Relaxed structures from a DFT study of an O vacancy near the interface of amorphous Al2O3 on amorphous InGaZnO4

They can include metastable forms and reference structures, such as a clean host or a free molecule. Learned potentials proposed many of the starting structures, and made any amorphous part.

A periodic cell (Al52Ga20In20O157Zn20, charge +1, net moment 1 μB), relaxed in r2SCAN:
269
Lattice="11 0 0 0 11 0 0 0 25.6374" pbc="T T T"
O 7.584 9.486 0.207
O 0.279 9.914 0.23
Ga 8.285 3.767 0.324
In 2.564 3.946 0.51
O 5.671 7.167 0.596
Zn 6.993 0.266 0.725
Zn 3.557 0.537 0.692
Ga 5.682 5.296 1.078
O 8.95 5.35 1.081
In 3.56 7.511 1.098
O 1.382 7.721 1.134
In 9.414 9.088 1.061
O 5.864 3.238 1.167
In 10.943 6.143 1.185
O 3.83 5.383 1.318
O 3.089 2.199 1.647
O 9.078 2.676 1.606
O 3.326 9.814 1.603
O 0.394 0.967 1.741
Zn 10.982 2.893 1.658
Zn 1.449 9.64 1.857
O 0.931 4.477 2.174
O 5.808 0.295 2.346
O 8.76 10.63 2.425
O 9.633 7.551 2.538
Ga 5.769 2.128 2.569
O 6.38 5.57 2.852
Zn 8.429 5.828 2.955
Ga 10.338 0.308 3.084
O 4.277 7.702 3.097
Ga 2.83 2.031 3.448
Zn 8.834 2.893 3.513
O 0.369 9.735 3.5
In 4.24 9.885 3.509
O 1.022 6.719 3.71
O 7.136 2.108 3.818
O 4.579 2.704 3.889
Zn 4.972 4.714 3.973
Ga 1.313 4.878 3.982
Ga 10.706 7.987 3.995
In 7.346 10.928 4.125
O 2.887 0.376 4.197
O 9.357 4.569 4.244
O 1.598 3.014 4.339
Zn 2.843 7.128 4.278
In 6.014 7.33 4.305
O 10.074 1.478 4.475
O 5.995 9.398 4.476
O 3.187 5.2 4.575
O 7.92 6.904 4.986
O 2.918 8.841 5.138
Zn 1.557 10.201 5.056
O 8.741 10.054 5.449
Ga 5.736 2.448 5.485
O 6.172 4.261 5.523
Zn 0.123 2.945 5.649
O 10.64 8.14 5.802
O 6.596 0.915 5.948
O 0.839 4.913 5.92
In 8.279 4.997 5.958
O 5.052 6.836 6.146
In 2.795 4.094 6.41
In 9.727 0.55 6.461
O 4.16 2.38 6.582
In 8.621 8.243 6.574
O 0.766 10.753 6.747
Zn 0.261 6.536 6.761
In 3.842 8.295 6.938
Zn 2.771 0.943 7.043
O 9.726 2.648 7.027
O 1.513 2.525 7.156
O 4.149 10.408 7.321
Zn 5.654 5.399 7.367
O 9.367 6.33 7.397
O 1.704 7.672 7.654
In 6.335 10.848 7.68
O 7.416 4.441 7.799
O 7.029 8.847 7.832
Ga 0.756 9.282 7.898
O 4.004 4.536 8.092
O 8.427 0.433 8.151
In 8.088 2.571 8.501
Ga 4.41 2.716 8.533
O 6.07 1.875 8.649
In 0.243 3.095 8.734
O 10.105 9.073 8.755
Zn 8.501 5.565 9.024
O 4.165 8.311 9.04
O 3.305 1.209 9.088
Ga 3.823 10.217 9.219
O 5.961 6.105 9.306
O 1.914 9.819 9.312
O 9.458 3.878 9.627
Zn 2.256 7.628 9.612
O 10.861 1.271 9.715
In 6.288 8.147 9.656
O 5.605 10.407 9.92
Zn 1.597 0.605 9.992
O 1.69 3.896 10.013
In 9.335 10.918 10.003
Ga 4.685 5.263 10.295
O 8.329 7.035 10.338
Ga 9.978 7.925 10.27
O 4.574 3.395 10.4
O 0.524 6.998 10.514
Zn 6.099 1.399 10.575
O 8.059 1.552 10.599
O 3.2 6.367 10.801
Ga 2.9 2.99 11.153
O 9.676 9.402 11.426
In 9.309 2.884 11.581
In 1.232 5.31 11.597
O 3.33 9.291 11.603
O 2.256 1.353 11.65
Zn 7.521 6.169 11.989
Ga 4.216 7.431 12.008
O 5.864 8.412 11.95
Zn 5.02 10.285 12.034
O 5.414 5.859 12.079
O 5.261 1.172 12.263
O 0.028 3.65 12.312
O 8.113 4.406 12.446
O 2.827 4.154 12.57
O 10.19 1.014 12.698
Ga 1.004 1.288 12.941
Ga 2.145 9.136 12.99
Ga 9.697 9.048 13.247
Zn 4.444 4.648 13.381
O 8.284 7.779 13.363
O 0.472 8.347 13.441
O 3.229 7.647 13.564
O 0.653 5.627 13.675
Ga 6.628 8.442 13.739
Ga 5.996 1.765 13.802
O 1.658 10.72 13.829
O 6.04 10.149 14.026
O 7.805 2.013 14.078
O 5.889 3.614 14.066
Al 7.737 3.918 14.101
Al 0.113 4 14.085
O 0.894 2.388 14.391
Al 0.671 7.033 14.647
In 9.604 1.179 14.717
O 9.479 10.039 14.846
O 9.473 3.76 14.851
O 7.437 5.514 15.025
O 4.123 5.722 15.259
O 5.73 7.629 15.259
O 3.499 9.518 15.297
O 5.079 1.274 15.385
Al 3.696 7.575 15.35
Al 5.015 10.497 15.396
Al 1.992 10.453 15.56
O 2.018 6.867 15.741
O 10.248 7.236 15.65
O 3.075 3.405 15.825
Al 5.804 5.697 15.817
O 0.691 4.258 16.049
Al 2.49 5.09 16.044
Al 8.655 6.483 15.97
Al 1.458 2.518 16.108
O 2.257 0.963 16.336
Al 9.912 8.944 16.271
O 0.647 9.582 16.334
Al 4.587 2.715 16.408
O 8.221 8.214 16.394
O 10.545 1.866 16.553
Al 9.872 3.604 16.663
O 5.715 4.088 16.754
Al 6.562 8.232 16.949
O 5.581 9.756 16.884
O 8.927 5.129 17.141
O 7.999 2.769 17.244
O 3.966 7.655 17.32
O 6.638 6.362 17.37
Al 7.262 4.375 17.573
O 2.534 5.218 17.828
O 2.83 10.185 17.846
O 4.295 1.934 17.968
Al 4.251 9.264 17.953
O 1.563 2.587 18.062
Al 1.111 9.589 18.069
Al 2.657 1.037 18.19
Al 7.827 1.43 18.274
Al 2.752 6.863 18.365
O 10.168 9.102 18.378
O 10.3 3.501 18.491
Al 10.915 1.792 18.626
Al 1.19 4.309 18.647
O 1.384 7.943 18.572
O 6.468 0.501 18.686
O 6.764 8.482 18.734
O 0.862 0.199 18.803
O 9.329 0.816 18.807
O 0.123 5.73 18.839
Al 7.216 6.769 19.15
Al 9.463 5.039 19.214
Al 10.717 7.412 19.24
O 7.498 4.721 19.303
O 8.962 6.835 19.306
Al 5.067 1.488 19.535
Al 9.498 10.244 19.632
O 4.587 9.3 19.709
Al 6.388 9.91 19.866
O 3.322 0.881 19.954
O 3.475 6.723 19.975
O 1.876 4.242 20.346
O 5.968 6.356 20.346
O 0.456 1.911 20.428
O 6.07 2.756 20.421
O 8.019 10.168 20.519
Al 0.992 0.193 20.707
Al 6.173 4.594 20.792
Al 4.875 7.718 20.816
O 2.06 9.736 20.822
O 5.57 0.326 20.907
O 9.786 4.704 20.933
O 0.121 7.462 20.968
O 10.478 10.317 21.044
Al 3.749 10.417 21.007
Al 2.964 5.452 21.078
Al 1.289 2.992 21.485
O 6.258 8.74 21.474
O 4.392 4.512 21.597
Al 0.065 5.782 21.821
Al 1.666 8.17 21.773
Al 6.619 1.627 21.86
O 3.625 8.297 22.018
O 1.839 6.283 22.157
Al 7.618 9.609 22.17
O 8.285 2.323 22.251
O 7.204 4.842 22.29
Al 8.892 4.201 22.402
O 1.01 0.466 22.509
O 2.683 2.461 22.506
O 0.434 3.982 22.639
O 3.865 10.936 22.786
Al 4.143 3.358 22.929
Al 10.625 10.236 22.868
O 6.982 0.086 23.016
O 9.09 9.076 22.993
O 5.613 2.394 23.12
O 9.779 5.949 23.071
Al 2.464 0.861 23.321
O 0.781 8.853 23.266
O 5.029 6.444 23.46
Al 4.147 7.907 23.649
Al 6.576 5.762 23.691
Al 9.279 7.458 23.778
Al 5.348 10.829 23.778
Al 8.738 1.744 23.889
O 10.019 0.535 24.17
O 9.321 3.555 24.199
O 7.571 7.173 24.177
Al 0.108 3.94 24.345
O 5.362 9.117 24.252
O 4.061 3.482 24.686
O 2.827 8.026 24.768
O 2.147 0.537 24.974
Al 5.722 2.652 25.027
Al 1.045 8.389 25.02
O 6.68 4.607 25.069
O 5.203 0.824 25.243
O 7.514 1.957 25.175
O 0.994 5.163 25.213
O 10.272 7.661 25.227
Al 6.566 8.23 25.209
O 0.585 2.578 25.348
Al 0.446 0.745 25.52

A periodic cell (Al52Ga20In20O157Zn20), relaxed in r2SCAN:
269
Lattice="11 0 0 0 11 0 0 0 25.6374" pbc="T T T"
O 7.603 9.488 0.246
Ga 8.293 3.743 0.329
O 0.295 9.923 0.262
In 2.585 3.951 0.503
Zn 6.911 0.248 0.646
O 5.72 7.177 0.639
Zn 3.598 0.526 0.693
Ga 5.711 5.3 1.097
O 8.981 5.323 1.079
In 3.596 7.514 1.091
O 1.406 7.713 1.127
In 9.434 9.093 1.108
O 5.899 3.233 1.185
In 10.962 6.141 1.159
O 3.856 5.388 1.322
O 3.108 2.204 1.621
O 9.078 2.655 1.622
O 3.375 9.771 1.569
Zn 10.98 2.886 1.66
O 0.425 0.971 1.769
Zn 1.505 9.632 1.851
O 5.731 0.295 2.233
O 0.935 4.467 2.172
Ga 5.832 2.087 2.57
O 9.686 7.507 2.554
O 8.862 10.542 2.584
O 6.43 5.556 2.879
Zn 8.478 5.772 2.95
O 4.379 7.702 3.092
Ga 10.439 0.292 3.156
Ga 2.888 2.007 3.417
In 4.385 9.886 3.438
Zn 8.864 2.82 3.539
O 0.461 9.698 3.509
O 1.141 6.715 3.692
O 7.18 1.99 3.829
O 4.635 2.669 3.883
Zn 5.044 4.68 4.006
Ga 1.382 4.864 3.95
Ga 10.799 7.943 3.98
O 2.967 0.326 4.094
O 1.673 2.985 4.337
O 9.331 4.519 4.256
Zn 2.959 7.112 4.289
In 6.107 7.335 4.319
In 7.557 10.913 4.318
O 6.155 9.406 4.399
O 10.107 1.447 4.536
O 3.246 5.171 4.553
Zn 1.699 10.147 5.005
O 7.977 6.905 5.078
O 3.072 8.822 5.145
Ga 5.722 2.367 5.513
O 6.206 4.169 5.549
Zn 0.093 2.896 5.607
O 8.884 10.114 5.736
O 0.838 4.862 5.843
O 10.721 8.075 5.774
O 6.623 0.878 6.022
In 8.296 4.972 5.986
O 5.108 6.793 6.129
In 2.778 3.987 6.321
O 4.111 2.267 6.542
Zn 0.332 6.476 6.73
In 8.755 8.222 6.699
O 0.968 10.683 6.718
In 9.916 0.511 6.861
O 9.682 2.637 7.048
In 3.946 8.261 6.968
Zn 2.722 0.87 7.081
O 1.463 2.496 7.125
Zn 5.639 5.35 7.388
O 9.463 6.231 7.404
O 4.203 10.359 7.362
O 1.825 7.591 7.599
O 7.422 4.451 7.827
O 7.025 8.785 7.839
Ga 0.868 9.19 7.839
In 6.38 10.811 7.765
O 3.96 4.469 7.984
O 8.394 0.397 8.375
In 8.032 2.563 8.531
Ga 4.344 2.687 8.498
O 10.156 8.897 8.479
O 6.013 1.879 8.61
In 0.232 3.057 8.74
Zn 8.575 5.504 9.038
O 10.907 0.983 9.128
O 3.269 1.161 9.083
O 4.204 8.291 9.094
Ga 3.839 10.188 9.247
O 5.885 6.061 9.296
O 1.937 9.717 9.334
O 9.464 3.809 9.648
Zn 2.247 7.561 9.589
In 6.301 8.091 9.664
Zn 1.549 0.524 9.994
O 1.659 3.858 10.005
O 5.604 10.423 9.955
Ga 9.979 7.915 10.073
O 8.306 7.054 10.223
In 9.367 0.179 10.32
O 4.52 3.364 10.364
Ga 4.674 5.237 10.376
O 0.47 6.916 10.386
Zn 5.969 1.444 10.552
O 7.899 1.721 10.63
O 3.173 6.356 10.786
Ga 2.851 2.944 11.165
O 9.698 9.341 11.258
O 2.107 1.344 11.614
In 1.216 5.308 11.593
In 9.157 2.971 11.708
O 3.378 9.317 11.77
O 5.406 5.904 12.046
Zn 7.51 6.326 11.981
Ga 4.199 7.475 11.986
O 5.891 8.451 12.004
O 10.167 1.019 12.129
Zn 5.056 10.308 12.12
O 5.191 1.205 12.283
O 10.93 3.721 12.288
O 8.089 4.593 12.44
O 2.848 4.161 12.518
Ga 0.817 1.239 12.933
Ga 9.782 8.953 13.065
O 8.294 7.768 13.248
Ga 2.285 9.143 13.268
Zn 4.352 4.815 13.438
O 0.529 8.286 13.389
O 3.217 7.383 13.515
Ga 5.991 1.995 13.684
O 0.7 5.583 13.664
O 7.864 2.167 13.813
Ga 6.679 8.464 13.792
O 1.464 10.752 13.838
O 5.894 3.792 14.023
Al 0.045 3.999 14.07
Al 7.75 4.083 14.089
O 6.337 10.231 14.113
O 0.834 2.417 14.314
Al 0.683 6.993 14.608
O 9.498 9.986 14.571
O 9.422 3.931 14.877
O 7.42 5.608 15.052
O 3.099 9.281 15.086
O 5.723 7.642 15.249
In 8.855 0.934 15.285
O 4.109 5.713 15.316
Al 3.619 7.542 15.321
O 5.329 1.481 15.402
O 10.216 7.23 15.551
Al 1.888 10.467 15.57
Al 6.069 10.93 15.682
O 3.047 3.401 15.785
Al 5.794 5.739 15.845
O 1.965 6.807 15.767
Al 1.373 2.503 16.047
Al 8.661 6.489 16.001
Al 9.864 8.956 15.996
O 0.664 4.257 16.051
Al 2.435 5.061 16.06
O 2.219 0.989 16.296
Al 4.575 2.801 16.413
O 8.209 8.26 16.35
O 0.468 9.665 16.367
O 10.507 1.909 16.556
Al 9.851 3.643 16.667
O 5.715 4.143 16.786
O 5.537 9.755 16.83
Al 6.534 8.222 16.949
O 8.025 2.84 17.249
O 8.923 5.185 17.2
O 3.953 7.676 17.29
O 6.635 6.405 17.393
Al 7.26 4.391 17.623
O 2.738 10.19 17.744
O 2.52 5.213 17.838
Al 7.872 1.232 17.883
O 4.28 1.954 17.922
Al 4.176 9.31 17.875
Al 2.619 1.063 18.142
O 1.543 2.602 18.05
Al 0.993 9.604 18.086
Al 2.726 6.878 18.329
O 10.313 3.553 18.507
O 6.459 0.532 18.614
Al 10.882 1.822 18.613
O 1.382 7.966 18.563
O 10.205 9.119 18.594
Al 1.165 4.318 18.658
O 6.765 8.52 18.721
O 0.852 0.233 18.824
O 9.303 0.847 18.796
O 0.132 5.772 18.897
Al 9.467 5.075 19.233
Al 7.217 6.808 19.174
O 7.476 4.768 19.341
Al 10.709 7.463 19.293
O 8.953 6.859 19.357
Al 5.088 1.537 19.479
O 4.555 9.347 19.648
Al 9.485 10.318 19.679
Al 6.375 9.962 19.819
O 3.328 0.911 19.896
O 3.461 6.748 19.943
O 0.448 1.947 20.439
O 6.006 2.812 20.435
O 1.887 4.256 20.352
O 5.954 6.406 20.361
O 7.989 10.199 20.517
Al 0.97 0.232 20.721
Al 6.162 4.638 20.795
Al 4.842 7.769 20.76
O 2.055 9.777 20.846
O 5.571 0.37 20.861
Al 3.743 10.483 20.949
O 9.785 4.728 20.957
O 0.118 7.495 21.021
Al 2.957 5.488 21.065
O 10.441 10.406 21.108
Al 1.304 3.01 21.487
O 6.21 8.793 21.459
O 4.388 4.58 21.623
Al 6.61 1.672 21.82
Al 0.069 5.799 21.835
Al 1.668 8.195 21.788
O 3.616 8.269 22.015
Al 7.603 9.626 22.148
O 1.84 6.296 22.167
O 8.28 2.348 22.25
O 7.203 4.869 22.302
Al 8.885 4.208 22.403
O 1.015 0.504 22.535
O 2.705 2.477 22.509
O 0.448 3.99 22.649
O 3.87 10.945 22.75
Al 4.154 3.394 22.923
Al 10.621 10.269 22.892
O 6.982 0.112 22.996
O 9.07 9.092 23
O 5.628 2.434 23.113
O 9.796 5.958 23.106
Al 2.482 0.876 23.323
O 0.78 8.885 23.29
O 5.038 6.447 23.564
Al 4.158 7.915 23.642
Al 6.59 5.77 23.714
Al 5.35 10.832 23.73
Al 9.289 7.48 23.782
Al 8.73 1.742 23.877
O 10.016 0.542 24.198
O 9.326 3.549 24.207
O 7.589 7.179 24.196
Al 0.112 3.936 24.346
O 5.38 9.131 24.255
O 4.077 3.501 24.688
O 2.842 8.047 24.767
O 2.169 0.54 24.982
Al 5.731 2.67 25.015
Al 1.06 8.407 25.027
O 6.699 4.608 25.088
O 5.197 0.838 25.186
O 7.514 1.956 25.172
O 1.014 5.155 25.212
O 10.275 7.683 25.246
Al 6.582 8.236 25.217
O 0.59 2.579 25.361
Al 0.468 0.749 25.535

A periodic cell (Al52Ga20In20O157Zn20, charge +1, net moment 1 μB), relaxed in r2SCAN:
269
Lattice="11 0 0 0 11 0 0 0 25.6374" pbc="T T T"
O 7.574 9.476 0.217
O 0.272 9.906 0.235
Ga 8.289 3.751 0.317
In 2.568 3.943 0.5
O 5.688 7.178 0.635
Zn 6.942 0.246 0.685
Zn 3.54 0.535 0.676
Ga 5.687 5.296 1.073
O 8.957 5.332 1.086
In 3.567 7.509 1.086
O 1.383 7.712 1.131
In 9.408 9.08 1.057
O 5.85 3.225 1.17
In 10.943 6.134 1.167
O 3.833 5.38 1.317
O 3.077 2.194 1.645
O 9.079 2.665 1.61
Zn 10.986 2.884 1.644
O 3.333 9.812 1.6
O 0.398 0.959 1.739
Zn 1.456 9.635 1.844
O 0.925 4.47 2.182
O 5.82 0.284 2.35
O 9.643 7.536 2.537
O 8.789 10.593 2.466
Ga 5.794 2.116 2.571
O 6.389 5.561 2.858
Zn 8.44 5.811 2.949
Ga 10.362 0.296 3.093
O 4.29 7.702 3.093
Ga 2.843 2.023 3.445
Zn 8.854 2.879 3.514
O 0.397 9.725 3.503
In 4.263 9.883 3.496
O 1.052 6.718 3.716
O 7.155 2.093 3.823
O 4.595 2.687 3.889
Zn 4.987 4.697 3.969
Ga 1.334 4.876 3.977
Ga 10.729 7.977 3.979
In 7.373 10.921 4.133
O 2.902 0.365 4.185
O 9.354 4.559 4.254
Zn 2.871 7.124 4.285
In 6.027 7.326 4.292
O 1.628 3.012 4.359
O 10.101 1.466 4.49
O 6.018 9.393 4.47
O 3.207 5.193 4.569
O 7.923 6.904 5.001
O 2.952 8.836 5.144
Zn 1.587 10.185 5.054
Ga 5.74 2.435 5.493
O 6.182 4.247 5.524
O 8.757 10.066 5.488
Zn 0.138 2.947 5.661
O 10.648 8.131 5.781
O 0.855 4.916 5.916
O 6.618 0.912 5.956
In 8.286 5 5.962
O 5.059 6.837 6.131
In 2.807 4.069 6.391
In 9.761 0.55 6.492
O 4.167 2.355 6.585
In 8.65 8.241 6.584
Zn 0.286 6.548 6.749
O 0.81 10.752 6.747
In 3.877 8.302 6.947
O 9.741 2.639 7.032
Zn 2.774 0.943 7.072
O 1.519 2.528 7.171
O 4.17 10.408 7.312
Zn 5.661 5.399 7.358
O 9.392 6.325 7.395
O 1.732 7.696 7.641
In 6.371 10.841 7.682
O 7.435 4.439 7.794
O 7.048 8.834 7.82
Ga 0.804 9.309 7.928
O 4.014 4.529 8.049
O 8.452 0.428 8.173
In 8.103 2.571 8.511
Ga 4.425 2.727 8.547
O 6.088 1.887 8.65
O 10.132 9.088 8.716
In 0.265 3.086 8.772
Zn 8.514 5.56 9.029
O 3.341 1.193 9.097
O 4.202 8.334 9.055
Ga 3.878 10.235 9.214
O 5.968 6.125 9.26
O 1.968 9.801 9.351
O 10.937 1.195 9.608
O 9.462 3.859 9.628
Zn 2.265 7.624 9.602
In 6.315 8.159 9.666
O 5.681 10.403 9.867
O 1.699 3.938 10.005
In 9.375 10.95 10.038
Zn 1.657 0.574 10.07
Ga 9.996 7.942 10.228
Ga 4.719 5.295 10.306
O 8.332 7.084 10.28
O 4.564 3.429 10.387
O 0.513 6.98 10.451
Zn 6.123 1.323 10.557
O 8.076 1.556 10.594
O 3.226 6.399 10.757
Ga 2.891 3.045 11.171
O 9.722 9.405 11.395
In 9.271 2.903 11.64
In 1.234 5.361 11.621
O 2.247 1.413 11.674
O 3.387 9.329 11.799
O 5.462 5.927 12.012
Zn 7.563 6.274 12.003
Ga 4.234 7.493 11.979
O 5.906 8.487 11.996
O 5.252 1.2 12.244
Zn 5.031 10.314 12.245
O 0.022 3.681 12.27
O 8.151 4.51 12.406
O 2.836 4.231 12.558
O 10.164 1.062 12.688
Ga 0.991 1.281 12.978
Ga 9.774 9.018 13.216
O 8.324 7.774 13.293
Ga 2.295 9.111 13.298
Zn 4.39 4.866 13.398
O 3.238 7.351 13.499
O 0.519 8.33 13.492
Ga 5.957 2 13.693
O 0.576 5.643 13.668
Ga 6.694 8.447 13.789
O 7.797 2.131 13.872
O 1.564 10.765 13.87
O 5.898 3.808 13.998
Al 0.094 4.005 14.056
Al 7.774 4.026 14.059
O 6.299 10.211 14.103
O 0.939 2.46 14.354
In 9.478 1.154 14.707
Al 0.634 7.011 14.69
O 9.468 3.77 14.831
O 9.448 10.015 14.765
O 7.481 5.563 15.024
O 3.166 9.25 15.089
O 5.733 7.601 15.225
O 4.132 5.688 15.32
Al 3.652 7.506 15.31
O 5.29 1.456 15.391
Al 1.975 10.446 15.599
O 10.217 7.248 15.699
Al 6.014 10.899 15.666
O 3.071 3.398 15.821
Al 5.834 5.675 15.799
O 1.988 6.784 15.757
Al 1.435 2.508 16.084
O 0.676 4.251 16.079
Al 2.465 5.055 16.072
Al 8.633 6.499 16.056
Al 9.862 8.977 16.232
O 2.277 0.984 16.31
Al 4.584 2.771 16.431
O 8.17 8.257 16.374
O 0.547 9.649 16.351
O 10.543 1.854 16.493
Al 9.86 3.582 16.649
O 5.744 4.093 16.761
O 5.523 9.723 16.822
Al 6.501 8.183 16.935
O 8.043 2.754 17.179
O 8.925 5.109 17.168
O 6.666 6.362 17.349
O 3.971 7.641 17.302
Al 7.283 4.303 17.597
O 2.772 10.167 17.738
Al 7.859 1.171 17.84
O 4.297 1.938 17.945
O 2.534 5.189 17.85
Al 4.197 9.269 17.894
O 1.543 2.564 18.055
Al 1.048 9.577 18.058
Al 2.647 1.039 18.153
Al 2.738 6.852 18.338
O 10.154 9.074 18.417
O 10.299 3.483 18.485
O 6.461 0.492 18.621
Al 10.885 1.768 18.62
Al 1.165 4.287 18.636
O 1.375 7.936 18.554
O 9.309 0.767 18.717
O 6.724 8.466 18.714
O 0.856 0.183 18.813
O 0.115 5.721 18.85
Al 7.201 6.755 19.141
Al 9.454 5.023 19.203
Al 10.701 7.407 19.233
O 7.475 4.71 19.31
O 8.944 6.819 19.296
Al 5.096 1.498 19.494
Al 9.476 10.247 19.618
O 4.551 9.312 19.661
Al 6.371 9.914 19.819
O 3.33 0.873 19.903
O 3.452 6.719 19.956
O 1.861 4.226 20.343
O 5.947 6.355 20.339
O 0.43 1.897 20.428
O 6.002 2.775 20.447
O 7.997 10.143 20.493
Al 0.967 0.181 20.701
Al 6.15 4.596 20.79
Al 4.844 7.725 20.767
O 2.057 9.738 20.829
O 5.576 0.328 20.866
O 9.768 4.701 20.93
O 0.105 7.463 20.964
O 10.448 10.322 21.044
Al 3.744 10.44 20.961
Al 2.94 5.449 21.064
Al 1.274 2.979 21.475
O 6.214 8.748 21.454
O 4.371 4.54 21.622
Al 6.603 1.638 21.83
Al 0.047 5.777 21.804
Al 1.655 8.159 21.763
O 3.608 8.249 22.009
Al 7.594 9.6 22.139
O 1.814 6.27 22.151
O 8.269 2.326 22.251
O 7.188 4.84 22.294
Al 8.877 4.188 22.39
O 0.99 0.454 22.51
O 2.674 2.446 22.497
O 0.414 3.961 22.633
O 3.861 10.927 22.756
Al 4.131 3.35 22.919
Al 10.603 10.226 22.856
O 6.974 0.083 22.997
O 9.063 9.068 22.984
O 5.602 2.382 23.122
O 9.776 5.938 23.075
Al 2.454 0.842 23.301
O 0.761 8.843 23.263
O 5.022 6.431 23.553
Al 4.139 7.899 23.639
Al 6.575 5.751 23.7
Al 5.341 10.823 23.75
Al 9.273 7.454 23.767
Al 8.716 1.727 23.88
O 10.001 0.523 24.175
O 9.309 3.541 24.207
O 7.572 7.161 24.185
O 5.356 9.114 24.245
Al 0.098 3.927 24.335
O 4.053 3.467 24.683
O 2.824 8.037 24.767
O 2.138 0.522 24.96
Al 5.711 2.641 25.021
Al 1.039 8.386 25.011
O 6.685 4.6 25.086
O 5.192 0.806 25.233
O 7.501 1.945 25.178
O 0.992 5.145 25.211
O 10.263 7.656 25.227
Al 6.557 8.219 25.201
O 0.579 2.568 25.345
Al 0.435 0.736 25.506
